Relaxed point defects in Cu2In2TeS3 (C2)

Each is one defect in a periodic cell, named by the atoms that it adds and removes. Nearby atoms may have rearranged, and its site needn't be the most stable one. Unless it was free, the lattice is the bulk crystal's, which may come from another functional.

In in place of one Te atom (Cu12In13S18Te5, charge -3), loosely relaxed in r2SCAN:
48
Lattice="-3.8781 8.573 -5.0951 3.8781 8.573 5.0951 5.021 0 -10.1847" pbc="T T T"
Cu 1.758 8.495 -13.294
S 2.386 7.171 -11.503
In 4.95 4.808 -10.219
In 3.214 2.739 -9.568
In 3.071 14.057 -9.565
In 3.072 8.44 -9.453
S 1.142 9.921 -8.813
Cu -0.677 8.619 -8.124
Cu 5.76 5.919 -7.992
Cu 5.783 11.39 -7.809
S 3.712 1.051 -7.652
S 3.713 6.891 -7.602
S 3.78 12.574 -7.645
Cu 1.722 5.73 -7.257
Cu 1.781 11.487 -7.257
S 6.284 4.176 -6.579
S -0.012 7.084 -6.565
S -0.05 12.672 -6.58
S 6.407 9.654 -6.402
In 4.423 2.579 -5.84
In 4.461 8.329 -5.688
In 4.489 14.026 -5.716
Te 2.467 4.384 -5.154
Te 2.495 10.152 -5.118
Te 2.46 15.787 -5.107
In 0.443 8.409 -4.533
In 0.437 13.99 -4.544
In 0.237 2.868 -4.333
S 5.026 6.961 -3.668
S -1.448 9.795 -3.736
S 4.887 12.713 -3.657
Cu 3.21 5.646 -3.039
Cu 3.076 11.473 -2.925
S 1.232 1.156 -2.696
S 1.029 12.538 -2.687
S -1.224 4.102 -2.617
S 1.319 6.983 -2.625
Cu -0.867 11.362 -2.176
Cu -0.738 6.24 -2.118
Cu 5.597 8.562 -2.099
S 3.871 9.924 -1.388
In 1.64 2.708 -0.674
In 2.009 8.413 -0.694
In 2.364 13.545 -0.605
Te 0.208 15.562 -0.074
Te 0.048 10.239 0.052
S 2.542 7.066 1.366
Cu 3.282 8.496 3.039

In in place of one Te atom (Cu12In13S18Te5, charge +2, atomic moments summing to 0.8 μB), relaxed in r2SCAN:
48
Lattice="-3.8781 8.573 -5.0951 3.8781 8.573 5.0951 5.021 0 -10.1847" pbc="T T T"
Cu 1.857 8.567 -13.15
S 2.469 12.744 -11.621
S 2.479 6.998 -11.544
In 4.995 4.644 -10.17
Te 4.987 10.153 -10.175
Te 4.997 15.815 -10.173
In 2.953 2.763 -9.498
In 2.992 8.393 -9.493
In 3.005 14.047 -9.485
S 1.098 9.886 -8.788
Cu -0.702 8.601 -8.023
Cu 5.736 11.427 -8.044
Cu 5.757 5.903 -7.903
S 3.75 1.15 -7.684
S 3.701 6.802 -7.681
S 3.764 12.553 -7.627
Cu 1.702 5.692 -7.209
Cu 1.839 11.375 -7.208
S -0.044 7.025 -6.485
S 6.384 9.889 -6.481
S 0.115 12.735 -6.533
In 4.449 2.623 -5.791
In 4.515 8.327 -5.772
In 4.42 14.047 -5.735
Te 2.487 4.409 -5.09
Te 2.484 10.047 -5.076
Te 2.488 15.896 -5.076
In 0.522 2.621 -4.382
In 0.455 8.326 -4.395
In 0.549 14.044 -4.438
S 5.004 7.016 -3.684
S -1.407 9.891 -3.697
S 4.857 12.736 -3.642
Cu 3.25 5.688 -2.961
Cu 3.135 11.386 -2.952
S 1.215 1.158 -2.48
S 1.264 6.81 -2.482
S 1.203 12.554 -2.544
Cu -0.782 5.895 -2.259
Cu 5.672 8.58 -2.135
Cu -0.767 11.423 -2.13
S 3.878 9.884 -1.385
In 2.018 2.769 -0.671
In 1.981 8.399 -0.673
In 1.964 14.043 -0.684
S 2.495 6.997 1.373
S 2.505 12.745 1.451
Cu 3.123 8.558 2.983

In in place of one Te atom (Cu12In13S18Te5, charge -2, atomic moments summing to 0.7 μB), loosely relaxed in r2SCAN:
48
Lattice="-3.8781 8.573 -5.0951 3.8781 8.573 5.0951 5.021 0 -10.1847" pbc="T T T"
Cu 1.766 8.487 -13.287
S 2.409 7.161 -11.493
In 4.929 4.586 -10.26
In 3.084 14.063 -9.564
In 3.02 2.756 -9.483
In 3.059 8.479 -9.46
S 1.122 9.928 -8.812
Cu 5.736 5.877 -8.054
Cu -0.703 8.636 -8.101
Cu 5.776 11.38 -7.793
S 3.724 1.084 -7.664
S 3.715 6.861 -7.67
S 3.788 12.581 -7.636
Cu 1.721 5.748 -7.254
Cu 1.827 11.446 -7.253
S 6.289 4.18 -6.578
S -0.028 7.08 -6.566
S 0.034 12.706 -6.595
S 6.412 9.677 -6.365
In 4.419 2.607 -5.828
In 4.472 8.288 -5.726
In 4.46 14.055 -5.726
Te 2.469 4.408 -5.148
Te 2.501 10.103 -5.117
Te 2.465 15.833 -5.103
In 0.439 8.381 -4.518
In 0.468 14.025 -4.526
In 0.239 2.901 -4.34
S -1.46 9.812 -3.753
S 5.045 6.974 -3.676
S 4.822 12.739 -3.644
Cu 3.22 5.677 -3.04
Cu 3.056 11.426 -2.922
S 1.211 1.184 -2.653
S 1.032 12.522 -2.701
S -1.222 4.092 -2.593
S 1.315 6.969 -2.578
Cu -0.868 11.361 -2.174
Cu -0.733 6.221 -2.098
Cu 5.617 8.579 -2.113
S 3.888 9.93 -1.377
In 1.863 2.735 -0.722
In 2.009 8.452 -0.693
In 2.342 13.541 -0.623
Te 0.216 15.567 -0.083
Te 0.05 10.262 0.065
S 2.504 7.049 1.342
Cu 3.252 8.479 3.023

In in place of one Cu atom (Cu11In13S18Te6, charge +2), loosely relaxed in r2SCAN:
48
Lattice="-3.8781 8.573 -5.0951 3.8781 8.573 5.0951 5.021 0 -10.1847" pbc="T T T"
In 1.845 8.512 -13.251
S 2.509 12.747 -11.58
S 2.566 6.922 -11.468
Te 5.042 4.404 -10.149
In 2.99 2.672 -9.589
In 3.06 8.404 -9.395
In 2.931 13.996 -9.443
S 1.125 9.877 -8.765
Cu -0.642 8.57 -8.062
Cu 5.752 11.425 -8.083
Cu 5.746 5.724 -8.048
S 3.653 1.218 -7.585
S 3.766 6.829 -7.625
S 3.782 12.539 -7.634
Cu 1.789 5.713 -7.212
Cu 1.792 11.426 -7.214
S 0.015 7.026 -6.507
S 6.385 9.873 -6.519
S 0.037 12.756 -6.5
In 4.513 8.338 -5.781
In 4.503 2.707 -5.684
In 4.41 13.997 -5.727
Te 2.474 4.424 -5.079
Te 2.54 10.136 -5.1
Te 2.507 15.846 -5.071
In 0.52 2.601 -4.42
In 0.648 8.286 -4.438
In 0.5 14.082 -4.408
S 5.006 7.023 -3.689
S -1.238 9.953 -3.74
S 5.019 12.728 -3.667
Cu 3.231 5.711 -2.966
Cu 3.234 11.425 -2.969
S 1.27 1.124 -2.556
S 1.265 12.572 -2.568
S 1.254 6.829 -2.529
Cu -0.674 5.643 -2.108
Cu 5.602 8.524 -2.081
Cu -0.7 11.493 -2.08
S 3.868 9.874 -1.404
In 2.01 2.69 -0.786
In 1.986 8.349 -0.692
In 2.125 13.969 -0.706
Te -0.063 15.667 -0.232
Te 0.003 10.131 -0.014
S 2.489 7.029 1.389
S 2.521 12.713 1.41
Cu 3.138 8.652 2.875
